Relaxed crystal structures

La4O4S3 (Amm2), relaxed in HSE06:
{"group": "Amm2", "cell": {"a": 8.464, "b": 4.022, "c": 12.895}, "sites": [["La", "2a", 0, 0, 0], ["La", "2b", 0.5, 0, 0.0185], ["La", "4c", 0.2347, 0, 0.6928], ["O", "2a", 0, 0, 0.5919], ["O", "2b", 0.5, 0, 0.6196], ["O", "4c", 0.2436, 0, 0.0916], ["S", "2a", 0, 0, 0.316], ["S", "4c", 0.3741, 0, 0.3564]]}

LaAuO3 (Ama2), relaxed in HSE06:
{"group": "Ama2", "cell": {"a": 5.675, "b": 13.166, "c": 4.04}, "sites": [["La", "4b", 0.25, 0.1686, 0.933], ["Au", "4b", 0.25, 0.9201, 0.2682], ["O", "4a", 0, 0, 0.0348], ["O", "8c", 0.9933, 0.1713, 0.4441]]}

LaAuO3 (C2/m), relaxed in HSE06:
{"group": "C2/m", "cell": {"a": 14.243, "b": 5.689, "c": 4.089, "beta": 112.89}, "sites": [["La", "4i", 0.1662, 0.5, 0.1197], ["Au", "4i", 0.0856, 0, 0.3479], ["O", "4g", 0, 0.2417, 0], ["O", "8j", 0.1737, 0.2446, 0.6517]]}

LaAuO3 (P2/c), relaxed in HSE06:
{"group": "P2/c", "cell": {"a": 5.325, "b": 3.96, "c": 7.006, "beta": 86.68}, "sites": [["La", "2f", 0.5, 0.2872, 0.25], ["Au", "2a", 0, 0, 0], ["O", "2e", 0, 0.2357, 0.25], ["O", "4g", 0.3249, 0.2263, 0.9254]]}

LaLuO3 (Cmcm), relaxed in HSE06:
{"group": "Cmcm", "cell": {"a": 3.357, "b": 10.915, "c": 7.82}, "sites": [["La", "4c", 0, 0.2588, 0.25], ["Lu", "4a", 0, 0, 0], ["O", "4c", 0, 0.9108, 0.25], ["O", "8f", 0, 0.6345, 0.4411]]}

LaLuO3 (P21/m), relaxed in HSE06:
{"group": "P2_1/m", "cell": {"a": 6.59, "b": 3.747, "c": 5.88, "beta": 89.26}, "sites": [["La", "2e", 0.6033, 0.25, 0.2437], ["Lu", "2e", 0.0745, 0.75, 0.2525], ["O", "2e", 0.599, 0.25, 0.6641], ["O", "2e", 0.0666, 0.75, 0.6366], ["O", "2e", 0.2137, 0.25, -0.0215]]}

LaLuO3 (C2/m), relaxed in HSE06:
{"group": "C2/m", "cell": {"a": 13.474, "b": 3.724, "c": 6.567, "beta": 118.44}, "sites": [["Lu", "4i", 0.1237, 0, 0.2959], ["La", "4i", 0.132, 0.5, 0.7867], ["O", "4i", 0.0856, 0, 0.9355], ["O", "4i", 0.0662, 0.5, 0.3851], ["O", "4i", 0.2576, 0.5, 0.3004]]}

LaLuO3 (C2/m), relaxed in HSE06:
{"group": "C2/m", "cell": {"a": 13.758, "b": 3.82, "c": 6.438, "beta": 119.51}, "sites": [["Lu", "4i", 0.1351, 0, 0.4624], ["La", "4i", 0.1172, 0.5, 0.9386], ["O", "4i", 0.3238, 0, 0.6362], ["O", "4i", 0.32, 0.5, 0.1726], ["O", "2a", 0, 0, 0], ["O", "2d", 0, 0.5, 0.5]]}

LaBiO3 (P21/m), relaxed in HSE06:
{"group": "P2_1/m", "cell": {"a": 6.893, "b": 3.901, "c": 6.209, "beta": 90.34}, "sites": [["La", "2e", 0.5819, 0.25, 0.2318], ["Bi", "2e", 0.0909, 0.75, 0.2716], ["O", "2e", 0.6176, 0.25, 0.6246], ["O", "2e", 0.0508, 0.75, 0.6293], ["O", "2e", 0.319, 0.25, 0.9718]]}

TlLaO3 (P21/m), relaxed in HSE06:
{"group": "P2_1/m", "cell": {"a": 6.99, "b": 3.533, "c": 6.401, "beta": 83.27}, "sites": [["La", "2e", 0.6041, 0.25, 0.2357], ["Tl", "2e", 0.1277, 0.75, 0.2607], ["O", "2e", 0.6028, 0.25, 0.6183], ["O", "2e", 0.0512, 0.75, 0.688], ["O", "2e", 0.3048, 0.25, 1.0194]]}

LaAuO3 (C2/c), relaxed in HSE06:
{"group": "C2/c", "cell": {"a": 12.461, "b": 3.973, "c": 7.027, "beta": 120.94}, "sites": [["La", "4d", 0.25, 0.25, 0.5], ["Au", "4a", 0, 0, 0], ["O", "4e", 0, 0.2319, 0.25], ["O", "8f", 0.1626, 0.2261, 0.0913]]}
